Relaxed surfaces of Zn4Pt4MgNi (P-1)

Miller indices refer to the conventional cell with roughly a = 4.5 Å, b = 5.7 Å, c = 10.9 Å, alpha = 90.0°, beta = 89.8°, gamma = 90.0°. A slab's termination, or an adsorbate's site, needn't be the most stable one. Unless it was free, the lattice is the bulk crystal's, which may come from another functional.

A (001) slab (2 Mg, 2 Ni, 8 Pt and 8 Zn atoms), relaxed in RPBE with the first 8 atoms held:
20
Lattice="4.584 0 0 0.0094 5.7747 0 0 0 23.2475" pbc="T T F"
Zn 4.504 2.889 5.835
Zn 4.492 5.769 5.853
Pt 2.192 1.452 5.982
Pt 2.195 4.319 5.978
Pt 4.158 1.459 8.179
Zn 1.846 2.898 8.205
Pt 4.177 4.311 8.231
Mg 1.855 5.767 8.189
Zn 3.658 2.89 10.413
Ni 1.354 4.31 10.435
Zn 3.694 5.773 10.401
Pt 1.397 1.449 10.453
Pt 3.111 4.351 12.537
Zn 0.861 0.007 12.587
Ni 3.136 1.44 12.566
Zn 0.865 2.895 12.551
Pt 0.438 1.475 14.68
Pt 0.475 4.296 14.715
Zn 2.747 2.866 14.831
Mg 2.758 5.767 15.04

A (001) slab with H added as an adsorbate (1 H, 4 Mg, 4 Ni, 16 Pt and 16 Zn atoms), relaxed in RPBE with the first 16 atoms held:
41
Lattice="-4.5746 5.7747 0 -4.5934 -5.7747 0 0 0 23.2475" pbc="T T F"
Zn -4.673 -2.886 5.835
Zn -4.664 2.889 5.835
Zn -4.685 -0.006 5.853
Zn -0.101 -0.006 5.853
Pt -6.983 -1.456 5.978
Pt -2.399 -1.456 5.978
Pt -6.976 1.452 5.982
Pt -2.392 1.452 5.982
Pt -5.02 -4.316 8.179
Zn -2.748 -2.877 8.205
Pt -5.001 -1.464 8.231
Mg -7.323 -0.007 8.189
Mg -2.739 -0.007 8.189
Pt -5.01 1.459 8.179
Zn -2.738 2.898 8.205
Pt -4.991 4.311 8.231
Zn -5.514 -2.88 10.419
Ni -7.818 -1.458 10.434
Ni -3.233 -1.473 10.439
Zn -5.475 0 10.398
Zn -0.902 -0.002 10.408
Zn -5.509 2.889 10.416
Pt -7.77 1.443 10.461
Pt -3.185 1.46 10.458
Pt -6.075 -1.405 12.541
Pt -1.477 -1.43 12.547
Zn -3.72 2.927 12.549
Zn -3.733 -2.908 12.561
Zn -8.334 0.015 12.619
Zn -3.721 0.007 12.576
Ni -6.038 1.433 12.571
Ni -1.449 1.45 12.568
Pt -4.071 -1.498 14.697
Pt -4.094 1.497 14.661
Pt -4.096 -4.288 14.788
Zn -6.38 -2.909 14.844
Pt -4.062 4.282 14.813
Zn -6.372 2.872 14.86
Mg -6.324 -0.007 15.022
Mg -1.818 -0.003 15.008
H -8.532 -0.01 15.793

A (001) slab with H added as an adsorbate (1 H, 4 Mg, 4 Ni, 16 Pt and 16 Zn atoms), relaxed in RPBE with the first 16 atoms held:
41
Lattice="-4.5746 5.7747 0 -4.5934 -5.7747 0 0 0 23.2475" pbc="T T F"
Zn -4.673 -2.886 5.835
Zn -4.664 2.889 5.835
Zn -4.685 -0.006 5.853
Zn -0.101 -0.006 5.853
Pt -6.983 -1.456 5.978
Pt -2.399 -1.456 5.978
Pt -6.976 1.452 5.982
Pt -2.392 1.452 5.982
Pt -5.02 -4.316 8.179
Zn -2.748 -2.877 8.205
Pt -5.001 -1.464 8.231
Mg -7.323 -0.007 8.189
Mg -2.739 -0.007 8.189
Pt -5.01 1.459 8.179
Zn -2.738 2.898 8.205
Pt -4.991 4.311 8.231
Zn -5.522 -2.884 10.422
Ni -7.808 -1.468 10.438
Ni -3.226 -1.465 10.425
Zn -5.488 -0.008 10.41
Zn -0.892 0.001 10.404
Zn -5.506 2.89 10.416
Pt -3.185 1.445 10.458
Pt -7.77 1.457 10.456
Pt -1.484 -1.419 12.54
Zn -3.701 2.91 12.545
Zn -3.729 -2.867 12.559
Pt -6.008 -1.435 12.58
Zn -8.284 -0.004 12.577
Zn -3.725 0.001 12.588
Ni -6.038 1.438 12.57
Ni -1.458 1.431 12.585
Pt -4.178 -4.323 14.672
Pt -4.164 1.503 14.669
Pt -4.126 4.305 14.712
Pt -4.144 -1.454 14.81
Zn -6.437 2.846 14.785
Zn -6.444 -2.911 14.852
Mg -6.435 -0.009 15.056
Mg -1.862 -0.01 15.05
H -3.518 -1.311 16.291

A (001) slab with H added as an adsorbate (1 H, 4 Mg, 4 Ni, 16 Pt and 16 Zn atoms), relaxed in RPBE with the first 24 atoms held:
41
Lattice="-4.5746 5.7747 0 -4.5934 -5.7747 0 0 0 23.2475" pbc="T T F"
Mg -6.432 -0.008 5.708
Mg -1.848 -0.008 5.708
Zn -6.446 -2.909 5.915
Zn -6.437 2.866 5.915
Pt -4.132 -1.477 6.026
Pt -4.122 4.297 6.026
Pt -4.171 -4.302 6.059
Pt -4.161 1.472 6.059
Zn -3.738 -2.879 8.187
Pt -6.076 -1.426 8.214
Pt -1.492 -1.426 8.214
Zn -8.315 0.005 8.153
Zn -3.731 0.005 8.153
Ni -6.036 1.441 8.18
Ni -1.452 1.441 8.18
Zn -3.728 2.896 8.187
Zn -5.516 -2.885 10.349
Ni -7.832 -1.466 10.3
Ni -3.248 -1.466 10.3
Zn -5.491 -0.004 10.35
Zn -0.907 -0.004 10.35
Pt -7.779 1.452 10.276
Pt -3.195 1.452 10.276
Zn -5.507 2.889 10.349
Zn -2.738 -2.862 12.539
Pt -4.987 -1.463 12.513
Zn -2.73 2.883 12.541
Pt -4.988 4.306 12.518
Pt -5.019 -4.312 12.57
Mg -7.313 -0.008 12.555
Mg -2.718 -0.007 12.601
Pt -4.998 1.456 12.564
Pt -7.016 -1.49 14.759
Zn -4.798 -0.012 14.85
Pt -7.009 1.483 14.753
Zn -4.708 -2.889 14.935
Pt -2.427 -1.462 14.867
Zn -0.089 -0.01 14.86
Pt -2.416 1.457 14.863
Zn -4.698 2.885 14.934
H -2.641 -0.002 15.863

A (001) slab with S added as an adsorbate (4 Mg, 4 Ni, 16 Pt, 1 S and 16 Zn atoms), relaxed in RPBE with the first 16 atoms held:
41
Lattice="-4.5746 5.7747 0 -4.5934 -5.7747 0 0 0 23.2475" pbc="T T F"
Zn -4.673 -2.886 5.835
Zn -4.664 2.889 5.835
Zn -4.685 -0.006 5.853
Zn -0.101 -0.006 5.853
Pt -6.983 -1.456 5.978
Pt -2.399 -1.456 5.978
Pt -6.976 1.452 5.982
Pt -2.392 1.452 5.982
Pt -5.02 -4.316 8.179
Zn -2.748 -2.877 8.205
Pt -5.001 -1.464 8.231
Mg -7.323 -0.007 8.189
Mg -2.739 -0.007 8.189
Pt -5.01 1.459 8.179
Zn -2.738 2.898 8.205
Pt -4.991 4.311 8.231
Zn -5.517 -2.87 10.422
Ni -3.236 -1.483 10.44
Ni -7.814 -1.447 10.434
Zn -5.474 0.001 10.398
Zn -0.909 -0.007 10.415
Zn -5.516 2.881 10.41
Pt -7.774 1.427 10.463
Pt -3.182 1.469 10.457
Pt -1.48 -1.462 12.545
Zn -3.723 2.932 12.541
Zn -3.75 -2.922 12.557
Pt -6.092 -1.375 12.552
Zn -8.355 0.019 12.65
Zn -3.706 0 12.559
Ni -6.051 1.418 12.576
Ni -1.442 1.47 12.568
Pt -4.142 1.467 14.637
Pt -4.111 -1.477 14.677
Pt -4.195 -4.267 14.791
Zn -6.445 -2.913 14.775
Zn -6.433 2.856 14.807
Pt -4.164 4.25 14.812
Mg -1.871 -0.01 15.097
Mg -6.331 -0.016 15.163
S -8.378 -0.009 16.6

A (001) slab with S added as an adsorbate (4 Mg, 4 Ni, 16 Pt, 1 S and 16 Zn atoms), relaxed in RPBE with the first 24 atoms held:
41
Lattice="-4.5746 5.7747 0 -4.5934 -5.7747 0 0 0 23.2475" pbc="T T F"
Mg -6.432 -0.008 5.708
Mg -1.848 -0.008 5.708
Zn -6.446 -2.909 5.915
Zn -6.437 2.866 5.915
Pt -4.132 -1.477 6.026
Pt -4.122 4.297 6.026
Pt -4.171 -4.302 6.059
Pt -4.161 1.472 6.059
Zn -3.738 -2.879 8.187
Pt -6.076 -1.426 8.214
Pt -1.492 -1.426 8.214
Zn -8.315 0.005 8.153
Zn -3.731 0.005 8.153
Ni -6.036 1.441 8.18
Ni -1.452 1.441 8.18
Zn -3.728 2.896 8.187
Zn -5.516 -2.885 10.349
Ni -7.832 -1.466 10.3
Ni -3.248 -1.466 10.3
Zn -5.491 -0.004 10.35
Zn -0.907 -0.004 10.35
Pt -7.779 1.452 10.276
Pt -3.195 1.452 10.276
Zn -5.507 2.889 10.349
Zn -2.752 -2.897 12.523
Pt -5.021 -1.488 12.516
Mg -2.755 -0.006 12.537
Zn -2.739 2.927 12.521
Pt -4.988 4.335 12.533
Pt -5.015 -4.337 12.586
Mg -7.31 -0.002 12.627
Pt -5.031 1.491 12.56
Pt -2.45 -1.497 14.729
Pt -2.444 1.5 14.724
Zn -4.614 -0.004 14.84
Zn -4.662 -2.911 14.89
Pt -6.877 -1.469 14.883
Zn -0.346 -0.005 14.949
Pt -6.857 1.47 14.878
Zn -4.652 2.923 14.891
S -7.769 0.013 16.494

A (001) slab with S added as an adsorbate (4 Mg, 4 Ni, 16 Pt, 1 S and 16 Zn atoms), relaxed in RPBE with the first 16 atoms held:
41
Lattice="-4.5746 5.7747 0 -4.5934 -5.7747 0 0 0 23.2475" pbc="T T F"
Zn -4.673 -2.886 5.835
Zn -4.664 2.889 5.835
Zn -4.685 -0.006 5.853
Zn -0.101 -0.006 5.853
Pt -6.983 -1.456 5.978
Pt -2.399 -1.456 5.978
Pt -6.976 1.452 5.982
Pt -2.392 1.452 5.982
Pt -5.02 -4.316 8.179
Zn -2.748 -2.877 8.205
Pt -5.001 -1.464 8.231
Mg -7.323 -0.007 8.189
Mg -2.739 -0.007 8.189
Pt -5.01 1.459 8.179
Zn -2.738 2.898 8.205
Pt -4.991 4.311 8.231
Zn -5.508 -2.89 10.4
Ni -7.813 -1.483 10.434
Ni -3.231 -1.453 10.44
Zn -5.478 -0.011 10.405
Zn -0.897 0.005 10.392
Zn -5.515 2.9 10.439
Pt -7.758 1.439 10.457
Pt -3.19 1.467 10.462
Zn -3.692 -2.872 12.525
Pt -6.068 -1.48 12.543
Pt -1.466 -1.356 12.557
Zn -8.29 -0.043 12.564
Zn -3.735 0.053 12.593
Ni -6.011 1.382 12.583
Ni -1.444 1.468 12.567
Zn -3.756 2.883 12.617
Pt -4.106 -4.338 14.626
Pt -4.077 -1.455 14.676
Zn -6.237 -2.914 14.835
Pt -4.221 1.443 14.791
Zn -6.466 2.856 14.768
Pt -4.215 4.332 14.811
Mg -6.432 -0.054 15.052
Mg -1.856 0.033 15.087
S -3.302 2.901 16.482
